Relaxed structures: C2/m AlNbO4(20-1) on Fm-3m Na2O(110)

3 cells of AlNbO4(20-1) on 4 of Na2O(110), with [1-32] along [1-1-1]; the film is strained by +4.6% and −3.0% in the plane and −0.5% along its normal. The learned potential PET-MAD placed the film on the substrate, for up to three pairs of terminations. DFT then relaxed up to 6 Å on each side of the interface, with the rest of the substrate held and the rest of the film rigid, and the same atoms of each slab alone.

The interface (24 Al, 80 Na, 24 Nb and 136 O atoms), relaxed in r2SCAN+rVV10:
264
Lattice="7.723 5.461 0 -7.723 5.461 0 0 0 53.76" pbc="T T F"
Na 0.003 1.464 7.053
Na -3.86 3.99 7.056
Na 0.002 3.99 7.056
Na 3.864 3.99 7.056
Na -3.859 6.925 7.053
Na 0.003 6.925 7.053
Na 3.864 6.925 7.053
Na 0.002 9.451 7.056
O -1.929 2.729 7.208
O 1.933 2.729 7.208
O -1.929 8.19 7.208
O 1.933 8.19 7.208
O 0 -0.001 8.944
O -3.861 5.46 8.944
O 0 5.46 8.944
O 3.862 5.46 8.944
Na -5.792 4.098 9.028
Na -1.931 4.098 9.028
Na 1.931 4.098 9.028
Na 5.792 4.098 9.028
Na -5.791 6.821 9.03
Na -1.93 6.821 9.03
Na 1.932 6.821 9.03
Na 5.793 6.821 9.03
Na 0 1.367 10.939
Na -3.862 4.093 10.94
Na 0 4.093 10.94
Na 3.861 4.093 10.94
Na -3.861 6.829 10.939
Na 0 6.829 10.939
Na 3.862 6.829 10.939
Na 0 9.554 10.94
O -1.929 2.73 10.957
O 1.932 2.73 10.957
O -1.929 8.191 10.957
O 1.932 8.191 10.957
O 0 0 12.859
Na -1.931 1.365 12.859
Na 1.931 1.365 12.859
Na -5.792 4.096 12.859
Na -1.931 4.096 12.859
Na 1.931 4.096 12.859
Na 5.792 4.096 12.859
O -3.862 5.461 12.859
O 0 5.461 12.859
O 3.862 5.461 12.859
Na -1.931 6.826 12.859
Na 1.931 6.826 12.859
Na 0 1.365 14.79
O -1.931 2.731 14.79
O 1.931 2.731 14.79
Na -3.862 4.096 14.79
Na 0 4.096 14.79
Na 3.862 4.096 14.79
Na -3.862 6.826 14.79
Na 0 6.826 14.79
Na 3.861 6.826 14.79
O -1.931 8.191 14.79
O 1.931 8.191 14.79
Na 0 9.557 14.79
O 0 0 16.721
Na -1.931 1.365 16.721
Na 1.931 1.365 16.721
Na -5.792 4.096 16.721
Na -1.931 4.096 16.721
Na 1.931 4.096 16.721
Na 5.792 4.096 16.721
O -3.862 5.461 16.721
O 0 5.461 16.721
O 3.862 5.461 16.721
Na -1.931 6.826 16.721
Na 1.931 6.826 16.721
Na 0 1.365 18.651
O -1.931 2.731 18.651
O 1.931 2.731 18.651
Na -3.862 4.096 18.651
Na 0 4.096 18.651
Na 3.862 4.096 18.651
Na -3.862 6.826 18.651
Na 0 6.826 18.651
Na 3.861 6.826 18.651
O -1.931 8.191 18.651
O 1.931 8.191 18.651
Na 0 9.557 18.651
Na -1.838 1.353 20.569
Na -1.852 4.08 20.591
Na 2.08 4.083 20.631
Na 5.639 4.082 20.614
O -3.863 5.398 20.639
O -0.007 5.443 20.584
O 3.865 5.533 20.566
Na -5.715 6.82 20.579
Na -2.017 6.818 20.566
Na 1.847 6.805 20.558
Na 1.841 9.543 20.575
O 0 10.916 20.579
Na 3.904 6.873 22.347
Na -3.883 3.917 22.358
O 1.827 8.149 22.429
Na 0.283 1.323 22.534
O -1.835 2.697 22.496
O 2.059 2.704 22.496
Na 0.267 4.055 22.51
Na -0.317 6.777 22.514
O -2.065 8.163 22.473
Na -0.304 9.555 22.496
Na -3.867 6.801 22.744
Na 3.869 3.941 23.143
Na 1.715 6.664 24.048
Na -1.719 4.126 24.218
Na 1.647 9.483 24.185
Na -1.676 1.319 24.281
O 0.019 5.399 24.35
O 0.022 10.889 24.357
O 3.822 6.304 24.546
O -3.943 4.468 24.564
Na 1.41 1.056 25.685
Na 1.334 4.285 25.737
Na -1.249 6.506 25.77
Na -1.25 9.761 25.757
O 3.825 4.117 25.959
O -3.878 6.646 26.019
Nb -3.865 4.53 26.375
Nb 3.854 6.244 26.367
O 3.778 8.112 26.704
O -2.069 4.688 26.914
O 5.632 6.072 26.937
Nb -3.878 8.129 27.088
O -5.507 4.837 27.219
O 2.222 5.922 27.226
O -1.98 8.139 27.225
O 1.939 2.665 27.334
O -0.277 6.308 28.025
O -0.272 9.943 28.029
O -0.61 2.657 28.054
Al -0.881 0.777 28.227
Al -0.883 4.544 28.226
Al -0.617 8.127 28.312
Al 1.011 2.66 28.829
Al -6.317 4.539 28.81
Al 1.404 6.245 28.811
O 1.102 8.122 29.102
O 0.906 0.876 29.189
O 0.897 4.448 29.185
O 3.696 2.663 29.294
O -4.658 4.521 29.751
O -1.742 4.561 29.803
O 5.985 6.224 29.806
O 3.063 6.255 29.755
O -1.459 8.126 29.902
O 0.382 2.664 30.692
O 0.44 6.308 30.678
O 0.442 9.94 30.68
Nb -3.26 4.485 30.874
Nb 4.465 6.287 30.874
Nb -3.058 8.117 30.867
Nb 0.249 0.823 31.287
Nb 0.248 4.502 31.287
Nb 0.271 8.123 31.268
O -3.394 2.655 31.465
O 4.303 4.444 31.457
O -3.421 6.327 31.455
O 1.716 4.498 32.321
O -6.007 6.319 32.321
O 1.716 8.139 32.321
O -1.291 4.463 32.362
O 6.432 6.284 32.362
O -1.291 8.104 32.362
O -3.905 4.474 32.998
O 3.818 6.295 32.998
O -3.905 8.115 32.998
Al 3.383 4.48 33.19
Al -4.34 6.3 33.19
Al 3.383 8.12 33.19
Al -2.117 4.474 34.003
Al 5.606 6.294 34.003
Al -2.117 8.115 34.003
O -2.55 2.656 34.196
O 5.173 4.476 34.196
O -2.55 6.296 34.196
O 2.557 4.493 34.831
O -5.166 6.313 34.831
O 2.557 8.134 34.831
O -0.449 0.817 34.875
O -0.449 4.458 34.875
O -0.449 8.098 34.875
O -3.123 4.482 35.69
O 4.601 6.302 35.69
O -3.123 8.122 35.69
Nb 1.024 0.831 35.911
Nb 1.024 4.472 35.911
Nb 1.024 8.113 35.911
Nb -3.25 2.657 36.306
Nb 4.473 4.477 36.306
Nb -3.25 6.298 36.306
O 0.894 2.648 36.528
O 0.894 6.289 36.528
O 0.894 9.93 36.528
O -1.777 2.678 37.345
O 5.946 4.498 37.345
O -1.777 6.319 37.345
O 2.939 4.463 37.386
O -4.784 6.284 37.386
O 2.939 8.104 37.386
O 0.325 0.834 38.023
O 0.325 4.474 38.023
O 0.325 8.115 38.023
Al -0.11 2.659 38.214
Al -0.11 6.3 38.214
Al -0.11 9.941 38.214
Al 2.113 4.474 39.027
Al -5.61 6.294 39.027
Al 2.113 8.115 39.027
O 1.68 2.656 39.221
O -6.043 4.476 39.221
O 1.68 6.296 39.221
O -0.935 2.673 39.855
O 3.781 4.458 39.899
O -3.942 6.278 39.899
O -0.936 6.313 39.855
O 3.781 8.098 39.899
O -0.935 9.954 39.855
O 1.11 0.834 40.716
O 1.11 4.474 40.716
O 1.11 8.115 40.716
Nb -2.471 2.651 40.93
Nb 5.252 4.471 40.93
Nb -2.471 6.291 40.93
Nb 0.992 2.653 41.34
Nb 0.992 6.294 41.34
Nb 0.992 9.935 41.34
O -2.597 4.471 41.549
O 5.126 6.291 41.549
O -2.597 8.111 41.549
O -0.546 2.648 42.426
O 2.47 2.653 42.358
O -5.253 4.474 42.358
O -0.546 6.289 42.426
O 2.47 6.294 42.358
O -0.546 9.93 42.426
O -3.22 2.651 43.098
O 4.503 4.471 43.098
O -3.22 6.291 43.098
Al -3.602 4.472 43.333
Al 4.122 6.292 43.333
Al -3.602 8.112 43.333
Al -1.472 2.65 43.992
Al 6.251 4.47 43.992
Al -1.472 6.291 43.992
O -1.945 4.471 44.259
O 5.778 6.291 44.259
O -1.945 8.111 44.259
O 2.994 2.65 44.857
O -4.729 4.47 44.857
O 2.994 6.29 44.857
O 0.051 2.654 45.069
O 0.051 6.295 45.069
O 0.051 9.935 45.069
Nb 1.6 2.649 45.963
Nb -6.123 4.469 45.963
Nb 1.6 6.29 45.963
O 1.66 4.47 46.746
O -6.063 6.291 46.746
O 1.66 8.111 46.746

The strained slab of C2/m AlNbO4(20-1) alone (24 Al, 24 Nb and 96 O atoms), relaxed in r2SCAN+rVV10:
144
Lattice="7.723 5.461 0 -7.723 5.461 0 0 0 34.56" pbc="T T F"
O 3.849 4.487 6.651
O -3.874 6.307 6.651
O 3.849 8.128 6.651
Nb -3.82 4.487 7.422
Nb 3.903 6.307 7.422
Nb -3.82 8.127 7.422
O -2.281 4.487 8.334
O 5.442 6.307 8.334
O -2.281 8.127 8.334
O 2.511 2.667 8.532
O -5.212 4.487 8.532
O 2.511 6.308 8.532
O -0.273 2.666 9.136
O -0.273 6.307 9.135
O -0.273 9.947 9.135
Al -0.745 0.846 9.4
Al -0.745 4.487 9.4
Al -0.745 8.127 9.4
Al 1.391 2.666 10.062
Al -6.332 4.486 10.062
Al 1.391 6.306 10.062
O 1.007 0.846 10.302
O 1.007 4.486 10.302
O 1.007 8.127 10.302
O 3.054 2.661 11.031
O -4.669 4.482 11.031
O -1.656 4.486 10.973
O 3.054 6.302 11.031
O 6.068 6.307 10.973
O -1.656 8.127 10.973
O 0.394 2.667 11.837
O 0.394 6.308 11.837
O 0.394 9.948 11.837
Nb -3.199 4.48 12.061
Nb 4.524 6.3 12.061
Nb -3.199 8.12 12.061
Nb 0.253 0.846 12.451
Nb 0.253 4.487 12.451
Nb 0.253 8.127 12.451
O -3.334 2.659 12.673
O 4.389 4.479 12.673
O -3.334 6.299 12.673
O -1.286 4.467 13.531
O 1.721 4.502 13.49
O -6.002 6.322 13.49
O 6.437 6.287 13.531
O -1.286 8.108 13.531
O 1.721 8.143 13.49
O -3.899 4.478 14.168
O 3.824 6.298 14.168
O -3.899 8.119 14.168
Al 3.388 4.483 14.359
Al -4.335 6.304 14.359
Al 3.388 8.124 14.359
Al -2.111 4.478 15.172
Al 5.611 6.298 15.172
Al -2.112 8.118 15.172
O -2.544 2.659 15.366
O 5.179 4.48 15.366
O -2.544 6.3 15.366
O -0.444 0.821 16.044
O -0.444 4.461 16.044
O 2.563 4.497 16
O -5.16 6.317 16
O -0.444 8.102 16.044
O 2.563 8.137 16
O -3.117 4.485 16.859
O 4.606 6.306 16.859
O -3.117 8.126 16.859
Nb 1.03 0.835 17.081
Nb 1.03 4.476 17.081
Nb 1.03 8.116 17.081
Nb -3.245 2.66 17.476
Nb 4.478 4.481 17.476
Nb -3.245 6.301 17.476
O 0.9 2.652 17.698
O 0.9 6.293 17.698
O 0.9 9.933 17.698
O -1.771 2.682 18.514
O 5.951 4.502 18.514
O -1.772 6.323 18.514
O 2.945 4.467 18.555
O -4.779 6.287 18.555
O 2.945 8.108 18.555
O 0.331 0.837 19.192
O 0.331 4.478 19.192
O 0.331 8.119 19.192
Al -0.105 2.663 19.384
Al -0.105 6.304 19.384
Al -0.105 9.944 19.384
Al 2.119 4.478 20.197
Al -5.604 6.298 20.197
Al 2.119 8.118 20.197
O 1.686 2.659 20.39
O -6.037 4.48 20.39
O 1.686 6.3 20.39
O -0.93 2.676 21.024
O -0.93 6.317 21.024
O -0.93 9.958 21.024
O 3.787 4.461 21.069
O -3.937 6.282 21.069
O 3.787 8.102 21.069
O 1.116 0.838 21.886
O 1.116 4.478 21.886
O 1.116 8.119 21.886
Nb -2.466 2.654 22.1
Nb 5.257 4.474 22.1
Nb -2.466 6.295 22.1
Nb 0.998 2.657 22.509
Nb 0.998 6.298 22.509
Nb 0.998 9.938 22.509
O -2.591 4.474 22.718
O 5.132 6.295 22.718
O -2.591 8.115 22.718
O 2.476 2.657 23.528
O -5.247 4.477 23.528
O 2.476 6.298 23.528
O -0.541 2.652 23.596
O -0.541 6.293 23.596
O -0.54 9.933 23.596
O -3.214 2.654 24.268
O 4.509 4.475 24.268
O -3.214 6.295 24.268
Al -3.596 4.475 24.502
Al 4.127 6.296 24.502
Al -3.596 8.116 24.502
Al -1.467 2.654 25.162
Al 6.256 4.474 25.162
Al -1.467 6.294 25.162
O -1.939 4.474 25.429
O 5.784 6.295 25.429
O -1.939 8.115 25.429
O 3 2.653 26.027
O -4.723 4.473 26.027
O 3 6.294 26.027
O 0.056 2.658 26.239
O 0.056 6.298 26.239
O 0.056 9.939 26.239
Nb 1.606 2.653 27.133
Nb -6.117 4.473 27.133
Nb 1.606 6.293 27.133
O 1.666 4.474 27.916
O -6.057 6.294 27.916
O 1.666 8.115 27.916
